Relaxed structures from a DFT study of one Ni atom on free-standing graphene with a divacancy whose 4 rim atoms are replaced by O

They can include metastable forms and reference structures, such as a clean host or a free molecule. Learned potentials proposed many of the starting structures, and made any amorphous part.

A slab (C66NiO4, net moment 2 μB), relaxed in r2SCAN+rVV10:
71
Lattice="14.7285 0 0 -7.3642 12.7552 0 0 0 14" pbc="T T F"
O 1.877 0.39 5.967
O -0.603 1.822 5.969
C 11.68 0.3 6.061
C 4.278 0.362 6.103
C 6.749 0.352 6.089
C 9.219 0.351 6.071
C 11.734 1.724 6.063
C 4.299 1.791 6.109
C 6.762 1.772 6.082
C 9.234 1.762 6.075
C 5.529 2.484 6.088
C 7.993 2.475 6.078
C 10.477 2.452 6.074
C 12.933 2.492 6.065
C -1.828 3.887 6.107
C 3.072 3.903 6.134
C 5.529 3.9 6.089
C 7.987 3.891 6.079
C 10.453 3.877 6.086
C -0.601 4.62 6.113
C 1.842 4.613 6.135
C 4.299 4.606 6.096
C 6.757 4.602 6.081
C 9.216 4.597 6.082
C 11.665 4.598 6.102
C -3.072 6.022 6.094
C -0.616 6.032 6.09
C 1.837 6.028 6.096
C 4.294 6.023 6.081
C 6.748 6.018 6.078
C 9.207 6.015 6.082
C -1.849 6.744 6.085
C 0.61 6.739 6.089
C 3.066 6.732 6.081
C 5.522 6.725 6.074
C 7.973 6.731 6.077
C 10.428 6.735 6.084
C 3.06 8.146 6.072
C 5.514 8.143 6.07
C 7.957 8.14 6.073
C -4.308 8.16 6.074
C -1.855 8.161 6.079
C 0.605 8.154 6.079
C 4.292 8.848 6.068
C -3.094 8.879 6.075
C -0.626 8.864 6.076
C 1.835 8.854 6.074
C 6.735 8.855 6.07
C 9.182 8.871 6.069
C -5.582 10.267 6.062
C -3.117 10.3 6.072
C -0.629 10.281 6.077
C 1.84 10.271 6.073
C 4.299 10.262 6.067
C 6.738 10.272 6.068
O 7.943 10.945 6.07
C -4.376 11.026 6.061
C -1.871 10.992 6.081
C 0.603 10.983 6.077
C 3.069 10.963 6.069
C 5.524 10.973 6.067
C -4.311 12.448 6.062
C -1.853 12.403 6.097
C 0.616 12.4 6.079
C 3.089 12.389 6.066
O 5.504 12.352 6.068
C 3.082 2.491 6.175
C 0.614 3.916 6.177
C 1.85 1.745 6.312
C 0.584 2.476 6.314
Ni 1.267 2.194 8.033

A slab (C66NiO4, net moment 2 μB), relaxed in r2SCAN+rVV10:
71
Lattice="14.7285 0 0 -7.3642 12.7552 0 0 0 14" pbc="T T F"
O -5.062 12.733 6.027
C -4.297 12.351 7.007
C 4.262 0.364 7.427
C -4.332 10.933 7.367
C -5.525 10.214 7.457
C -3.094 10.258 7.524
O 7.986 10.937 7.478
C -1.866 10.986 7.532
C -1.876 12.413 7.531
Ni 1.243 0.108 7.641
C 6.73 0.359 7.621
C 4.238 1.766 7.619
C -4.306 8.138 7.633
C 7.956 8.129 7.63
C 9.186 8.831 7.581
C -3.086 8.853 7.626
C 6.74 8.863 7.615
C -0.633 10.292 7.613
C 6.742 10.28 7.568
C 0.605 10.998 7.637
C 5.535 10.991 7.618
C 0.608 12.411 7.645
O 5.515 12.371 7.636
C 11.681 0.324 7.696
C 9.211 0.36 7.677
C 6.728 1.772 7.652
C 9.219 1.771 7.702
C 5.482 2.471 7.674
C 7.971 2.477 7.692
C 10.464 2.462 7.744
C 5.498 3.893 7.73
C 7.965 3.888 7.716
C 6.729 4.595 7.723
C 9.197 4.592 7.729
C -3.081 6.026 7.747
C 4.284 6.03 7.74
C 6.731 6.012 7.708
C 9.195 6.01 7.706
C 5.514 6.732 7.706
C 7.96 6.722 7.683
C 10.417 6.723 7.699
C 3.062 6.755 7.749
C -1.853 8.161 7.69
C 0.606 8.175 7.718
C 3.062 8.168 7.708
C 5.517 8.155 7.668
C -0.628 8.875 7.674
C 1.838 8.875 7.695
C 4.298 8.868 7.673
C 1.842 10.291 7.663
C 4.307 10.279 7.653
C 3.073 10.983 7.659
C 3.088 12.405 7.671
C 11.731 1.744 7.767
C 2.995 2.489 7.801
C -1.844 3.922 7.836
C 3.041 3.91 7.809
C 10.435 3.882 7.754
C 1.833 4.65 7.843
C 4.276 4.613 7.755
C 11.648 4.612 7.778
C -0.629 6.064 7.798
C 1.834 6.061 7.795
C -1.859 6.753 7.75
C 0.606 6.766 7.777
C 12.921 2.525 7.856
C 0.592 3.982 7.887
C -0.631 4.668 7.852
C 1.743 1.84 7.963
O -0.608 1.889 7.973
C 0.602 2.598 7.96

A slab (C66NiO4, net moment 1 μB), relaxed in r2SCAN+rVV10:
71
Lattice="14.7285 0 0 -7.3642 12.7552 0 0 0 14" pbc="T T F"
C 6.595 10.126 6.069
C 5.47 10.776 6.069
C 6.752 8.784 6.422
C 4.229 10.241 6.421
C 5.505 8.101 6.474
C 4.261 8.819 6.473
C 5.51 6.702 6.673
C 3.047 8.124 6.672
C 4.286 6.003 6.758
C 6.748 6.015 6.77
C 3.054 6.715 6.757
C 7.975 6.735 6.83
C 7.972 8.149 6.783
C 1.832 8.853 6.768
C 1.843 10.275 6.827
C 3.069 10.979 6.78
C 3.063 3.896 6.922
C 5.526 3.898 6.886
C 7.988 3.896 6.937
C 1.84 4.601 6.922
C 4.294 4.596 6.857
C 6.754 4.603 6.863
C -0.615 6.027 6.949
C 1.831 6.018 6.855
C 9.206 6.027 6.928
C 0.611 6.736 6.884
C 0.607 8.152 6.861
C -0.622 8.867 6.935
C 0.614 10.988 6.926
C 0.629 12.404 6.95
C 4.29 0.372 7.036
C 6.759 0.359 6.976
C 9.236 0.353 6.985
C 4.3 1.788 6.989
C 6.763 1.773 6.97
C 9.234 1.773 7.021
C 0.613 2.48 7.05
C 3.058 2.486 6.988
C 5.525 2.483 6.951
C 7.997 2.478 6.979
C 10.466 2.483 7.044
C -1.825 3.902 7.035
C 0.622 3.893 6.987
C 10.447 3.898 7
C -0.603 4.619 6.988
C 9.211 4.608 6.954
C 11.664 4.611 7.006
C -3.07 6.034 6.976
C -1.848 6.745 6.969
C 10.425 6.748 6.952
C -4.315 8.176 6.986
C -1.854 8.166 6.978
C -3.084 8.884 7.022
C 9.178 8.882 7.014
C -3.085 10.307 7.044
C -0.617 10.282 6.952
C -1.85 10.997 7
Ni 6.746 11.686 7.041
C -1.841 12.408 7.006
C 3.101 12.391 7.011
O 1.87 0.395 7.12
O -0.595 1.818 7.119
C 1.839 1.772 7.05
C 12.925 2.503 7.12
C -4.297 12.446 7.121
C 11.71 1.774 7.157
C -4.321 11.03 7.159
C 11.678 0.35 7.356
C -5.538 10.289 7.358
O 8.205 10.879 7.931
O 5.316 12.547 7.93

A slab (C66NiO4, net moment 2 μB), relaxed in r2SCAN+rVV10:
71
Lattice="14.7285 0 0 -7.3642 12.7552 0 0 0 14" pbc="T T F"
C 9.21 0.341 6.249
C 11.768 1.731 6.24
O -0.568 1.818 6.246
C 9.226 1.767 6.241
C 12.965 2.502 6.244
O 5.534 12.337 6.245
C 11.71 0.288 6.284
O 1.853 0.408 6.256
C 4.268 0.367 6.262
C 6.74 0.352 6.261
C 1.841 1.787 6.259
C 4.293 1.793 6.262
C 6.755 1.772 6.258
C 0.633 2.491 6.256
C 3.065 2.496 6.263
C 5.521 2.483 6.262
C 7.983 2.479 6.255
C 10.488 2.462 6.253
C -1.812 3.893 6.254
C 0.631 3.907 6.26
C 3.071 3.908 6.266
C 5.528 3.901 6.266
C 7.988 3.894 6.263
C 10.461 3.891 6.267
C -0.591 4.623 6.26
C 1.851 4.615 6.266
C 4.303 4.608 6.268
C 6.757 4.602 6.267
C 9.219 4.6 6.267
C 11.674 4.604 6.264
C -3.065 6.026 6.269
C -0.61 6.03 6.266
C 1.84 6.032 6.268
C 4.297 6.022 6.27
C 6.75 6.016 6.271
C 9.211 6.017 6.27
C -1.845 6.746 6.268
C 0.615 6.74 6.269
C 3.069 6.732 6.27
C 5.525 6.722 6.272
C 7.976 6.729 6.271
C 10.431 6.738 6.272
C 3.062 8.144 6.268
C 5.516 8.138 6.27
C 7.96 8.137 6.271
C -4.308 8.161 6.273
C -1.857 8.162 6.27
C 0.604 8.153 6.269
C 4.295 8.842 6.267
C 6.738 8.847 6.271
C -3.096 8.882 6.272
C -0.628 8.864 6.269
C 1.834 8.85 6.267
C 9.182 8.871 6.271
C -5.585 10.266 6.266
C -3.124 10.305 6.269
C -0.635 10.279 6.269
C 1.837 10.265 6.264
C 4.303 10.253 6.262
C 6.741 10.261 6.267
C 3.069 10.945 6.26
O 7.939 10.94 6.26
C -4.385 11.034 6.266
C -1.878 10.993 6.268
C 0.598 10.978 6.266
C 5.531 10.96 6.263
C -1.862 12.404 6.264
C 0.602 12.392 6.263
C 3.093 12.369 6.255
C -4.324 12.457 6.262
Ni 10.539 1.008 7.76

A slab (C66NiO4, net moment 2 μB), relaxed in r2SCAN+rVV10:
71
Lattice="14.7285 0 0 -7.3642 12.7552 0 0 0 14" pbc="T T F"
C 11.732 1.73 6.15
O -0.557 1.815 6.071
O 5.513 12.329 6.065
C 9.218 0.345 6.238
O 1.857 0.41 6.164
C 4.271 0.368 6.204
C 6.744 0.354 6.218
C 1.845 1.788 6.201
C 4.296 1.793 6.212
C 6.757 1.772 6.205
C 9.227 1.762 6.185
C 0.635 2.489 6.194
C 3.068 2.497 6.223
C 5.522 2.483 6.212
C 7.988 2.474 6.189
C 10.461 2.464 6.167
C 0.631 3.904 6.25
C 3.071 3.909 6.246
C 5.527 3.902 6.22
C 7.987 3.892 6.188
C 10.452 3.883 6.185
C 4.303 4.609 6.243
C 6.756 4.602 6.209
C 9.216 4.599 6.188
C 11.674 4.599 6.237
C -3.067 6.023 6.239
C 6.749 6.017 6.22
C 9.208 6.017 6.205
C 5.523 6.724 6.242
C 7.975 6.73 6.212
C 10.43 6.737 6.218
C 5.514 8.141 6.245
C 7.959 8.138 6.211
C -4.308 8.161 6.217
C 6.735 8.85 6.222
C -3.096 8.883 6.229
C 9.181 8.872 6.203
C -5.585 10.267 6.187
C -3.123 10.306 6.218
C 4.299 10.256 6.248
C 6.738 10.263 6.199
O 7.937 10.942 6.163
C -4.385 11.035 6.194
C -1.877 10.995 6.229
C 5.526 10.96 6.191
C -1.858 12.406 6.217
C 0.614 12.4 6.239
C -4.32 12.458 6.188
C 11.699 0.289 6.303
C 12.962 2.479 6.303
C -1.815 3.897 6.284
C -0.596 4.62 6.269
C 1.849 4.614 6.264
C -0.613 6.03 6.269
C 1.839 6.032 6.277
C 4.296 6.023 6.257
C -1.847 6.744 6.259
C 0.613 6.741 6.274
C 3.066 6.733 6.275
C 3.059 8.146 6.277
C -1.857 8.163 6.251
C 0.603 8.155 6.271
C 4.292 8.847 6.263
C -0.629 8.866 6.26
C 1.833 8.854 6.273
C -0.634 10.282 6.251
C 1.835 10.27 6.269
C 0.6 10.982 6.259
C 3.065 10.961 6.269
C 3.081 12.378 6.285
Ni 12.137 1.485 7.935

A slab (C66NiO4, net moment 2 μB), relaxed in r2SCAN+rVV10:
71
Lattice="14.7285 0 0 -7.3642 12.7552 0 0 0 14" pbc="T T F"
C 6.722 0.348 6.03
C 9.16 0.346 5.964
C 11.558 0.326 6.03
C 6.74 1.771 5.992
C 9.173 1.76 5.974
C 5.526 2.493 6.037
C 7.956 2.482 5.971
C 5.527 3.915 6.02
C 7.972 3.903 6.009
C 6.749 4.62 6.008
C 3.032 10.953 6.007
C 0.578 12.387 6.004
C 3.023 12.376 5.972
C 10.393 2.461 6.066
C 4.305 4.626 6.088
C 9.201 4.607 6.098
C 4.294 6.04 6.077
C 6.743 6.038 6.053
C 3.06 6.736 6.128
C 5.519 6.747 6.059
C 7.967 6.748 6.124
C 3.049 8.151 6.099
C 5.508 8.166 6.087
C 1.813 8.838 6.125
C 4.28 8.865 6.074
C 6.728 8.877 6.145
C 1.811 10.254 6.056
C 4.279 10.281 6.057
C 0.574 10.966 6.068
C 5.513 10.991 6.104
C -1.864 12.394 6.147
O 5.451 12.414 6.075
C 11.61 1.729 6.157
C 4.321 1.795 6.172
C 3.093 3.925 6.237
C 10.428 3.877 6.157
C 9.197 6.024 6.163
C 0.588 8.126 6.229
C 7.95 8.161 6.181
C -0.64 8.84 6.246
C -0.648 10.26 6.171
C 6.728 10.301 6.177
C -1.883 10.98 6.214
C 4.288 0.369 6.257
C 3.123 2.513 6.302
C 11.667 4.556 6.314
C -3.075 5.988 6.326
C 1.839 6.025 6.254
C 0.601 6.71 6.326
C 10.425 6.723 6.262
C -1.862 8.13 6.308
C -4.314 8.152 6.294
C -3.099 8.865 6.308
C 9.177 8.881 6.27
C -5.581 10.279 6.331
C -3.123 10.293 6.305
O 7.934 10.97 6.289
C 1.865 4.614 6.374
C -0.618 5.971 6.442
C -1.851 6.703 6.367
C -4.378 11.037 6.384
C 12.807 2.385 6.471
C -1.833 3.797 6.504
C -4.288 12.464 6.46
C -0.591 4.55 6.617
C 1.979 1.827 6.69
C 0.688 3.903 6.707
O 1.956 0.444 6.758
Ni 13.903 0.995 6.946
C 0.864 2.541 7.134
O 0.045 2.009 8.036

A slab (C66NiO4, net moment 2 μB), relaxed in r2SCAN+rVV10:
71
Lattice="14.7285 0 0 -7.3642 12.7552 0 0 0 14" pbc="T T F"
O 5.838 12.061 5.89
C 5.639 10.914 6.502
C 4.339 10.287 6.711
C 3.107 11.001 6.773
C 4.29 0.36 6.938
C 6.734 0.36 6.887
C 9.185 0.38 6.892
C 4.301 1.785 6.921
C 6.715 1.78 6.908
C 9.123 1.797 6.948
C 5.502 2.495 6.915
C 3.067 8.161 6.935
C 1.844 8.867 6.913
C 4.302 8.874 6.882
C 6.791 10.209 6.858
C -0.613 10.277 6.94
C 1.866 10.292 6.853
O 7.977 10.897 6.879
C -1.858 10.985 6.949
C 0.617 10.99 6.888
C -1.85 12.397 6.911
C 0.605 12.412 6.876
C 3.089 12.441 6.867
C 11.562 0.505 6.979
Ni 13.425 0.751 7.001
C 11.473 1.878 7.003
C 3.094 2.493 6.985
C 7.913 2.503 6.95
C 12.706 2.488 7.026
C 10.284 2.565 7.001
C 3.062 3.907 7.023
C 5.499 3.912 6.958
C 7.934 3.922 7.001
C 4.278 4.619 6.987
C 6.716 4.625 7.001
C 4.278 6.033 6.998
C 6.724 6.036 7.044
C 3.056 6.738 6.995
C 5.503 6.74 7.013
C -1.843 8.147 7.044
C 0.614 8.148 6.991
C 5.511 8.149 6.974
C 6.752 8.829 7.015
C -3.079 8.87 7.04
C -0.614 8.857 6.991
C -5.557 10.252 6.99
C -3.098 10.292 6.995
C -4.357 11.018 6.998
C -4.293 12.441 7.009
O 1.916 0.398 7.124
C 1.918 1.769 7.142
C -1.866 3.858 7.131
C 10.369 3.954 7.052
C 1.829 4.592 7.112
C 11.627 4.61 7.105
C 9.153 4.65 7.05
C -3.083 6.024 7.116
C -0.617 5.992 7.134
C 1.83 6.017 7.053
C 9.179 6.049 7.091
C -1.846 6.725 7.099
C 0.606 6.724 7.071
C 7.954 6.742 7.086
C 10.419 6.742 7.107
C 7.968 8.137 7.08
C -4.297 8.158 7.083
C 9.196 8.859 7.06
C -0.61 4.562 7.22
C 0.624 3.853 7.283
C 0.732 2.414 7.496
O -0.162 1.669 8.11

A slab (C66NiO4, net moment 2 μB), relaxed in r2SCAN+rVV10:
71
Lattice="14.7285 0 0 -7.3642 12.7552 0 0 0 14" pbc="T T F"
C 11.502 1.862 6.053
C 10.309 2.551 6.147
C 11.628 0.476 6.232
C 12.765 2.446 6.23
C 9.136 1.794 6.264
C 10.378 3.945 6.261
C 9.197 0.371 6.383
C 7.924 2.498 6.356
C 7.938 3.92 6.37
C 9.163 4.643 6.354
C 11.641 4.604 6.378
C 6.737 0.36 6.542
C 6.719 1.778 6.477
C 5.505 2.493 6.548
C -1.865 3.846 6.458
C 5.498 3.913 6.533
C 6.716 4.625 6.467
C -3.081 6.018 6.517
C 6.724 6.037 6.533
C 9.183 6.047 6.474
C 7.957 6.74 6.547
C 10.42 6.74 6.539
C 0.612 12.414 6.521
C 3.101 12.447 6.462
C 4.276 4.618 6.624
C 4.277 6.033 6.644
C -1.85 6.718 6.634
C 5.502 6.743 6.624
C 0.621 10.998 6.638
C 4.297 0.366 6.734
C 4.303 1.784 6.668
C 3.087 2.491 6.749
C 3.058 3.907 6.72
C -0.634 4.544 6.739
C -0.627 5.984 6.71
C 1.825 6.016 6.736
C 3.052 6.741 6.7
C -1.847 8.149 6.687
C 0.613 8.149 6.744
C 7.97 8.136 6.668
C -4.3 8.153 6.66
C 3.066 8.166 6.737
C 5.509 8.152 6.722
C -3.079 8.871 6.705
C -0.618 8.86 6.72
C 9.195 8.85 6.734
C -0.616 10.28 6.689
C 1.868 10.306 6.714
C -1.859 10.986 6.705
C 3.111 11.032 6.743
C -1.847 12.402 6.661
C 1.82 4.587 6.787
C 0.6 6.721 6.752
C 6.75 8.836 6.75
C 1.843 8.874 6.754
C 4.302 8.885 6.79
C -3.1 10.293 6.759
Ni 13.322 0.811 6.867
C 0.607 3.845 6.929
C -5.562 10.251 6.886
C 4.338 10.306 6.933
C -4.359 11.019 6.859
C -4.295 12.446 6.886
O 1.935 0.403 7.05
C 1.92 1.777 6.971
C 6.785 10.203 6.973
O 7.983 10.876 7.051
C 0.694 2.425 7.279
C 5.611 10.941 7.282
O -0.186 1.766 7.946
O 5.742 12.033 7.947

A slab (C66NiO4, net moment 1 μB), relaxed in r2SCAN+rVV10:
71
Lattice="14.7285 0 0 -7.3642 12.7552 0 0 0 14" pbc="T T F"
Ni -0.006 0.014 0.02
C 11.654 0.319 0.02
C 4.274 0.391 0.024
C 6.744 0.372 0.024
C 9.211 0.358 0.023
O 1.863 0.473 0.026
C 11.748 1.731 0.02
C 4.309 1.813 0.027
C 6.767 1.785 0.025
C 9.239 1.77 0.022
O -0.544 1.862 0.022
C 1.865 1.863 0.028
C 3.088 2.538 0.03
C 5.532 2.498 0.027
C 7.999 2.486 0.024
C 10.483 2.462 0.021
C 12.924 2.519 0.02
C 0.659 2.559 0.028
C -1.82 3.91 0.024
C 3.077 3.939 0.033
C 5.534 3.916 0.03
C 7.996 3.897 0.026
C 10.46 3.885 0.022
C 0.632 3.956 0.03
C 1.851 4.647 0.033
C 4.309 4.63 0.033
C 6.761 4.61 0.029
C 9.22 4.601 0.024
C 11.669 4.615 0.023
C -0.606 4.65 0.028
C -3.071 6.039 0.024
C 4.294 6.035 0.035
C 6.749 6.02 0.03
C 9.211 6.019 0.025
C -0.625 6.052 0.03
C 1.833 6.06 0.034
C 3.057 6.749 0.036
C 5.518 6.724 0.033
C 7.976 6.732 0.027
C 10.423 6.745 0.024
C -1.86 6.765 0.027
C 0.602 6.763 0.033
C 5.501 8.136 0.033
C 7.957 8.133 0.027
C -4.318 8.169 0.024
C -1.869 8.183 0.028
C 0.59 8.173 0.033
C 3.042 8.154 0.034
C 4.274 8.845 0.033
C 6.719 8.827 0.029
C -3.109 8.899 0.025
C -0.645 8.887 0.03
C 1.817 8.868 0.033
C 9.172 8.874 0.024
C 4.263 10.246 0.029
C 6.692 10.224 0.028
C -5.573 10.265 0.022
C -3.132 10.322 0.025
C -0.648 10.298 0.028
C 1.82 10.286 0.03
C 5.487 10.92 0.028
O 7.895 10.921 0.025
C -1.887 11.014 0.025
C 0.585 10.999 0.027
C 3.043 10.971 0.028
C -4.397 11.053 0.023
O 5.489 12.311 0.021
C -1.86 12.426 0.024
C 0.608 12.411 0.024
C 3.077 12.393 0.024
C -4.303 12.465 0.022
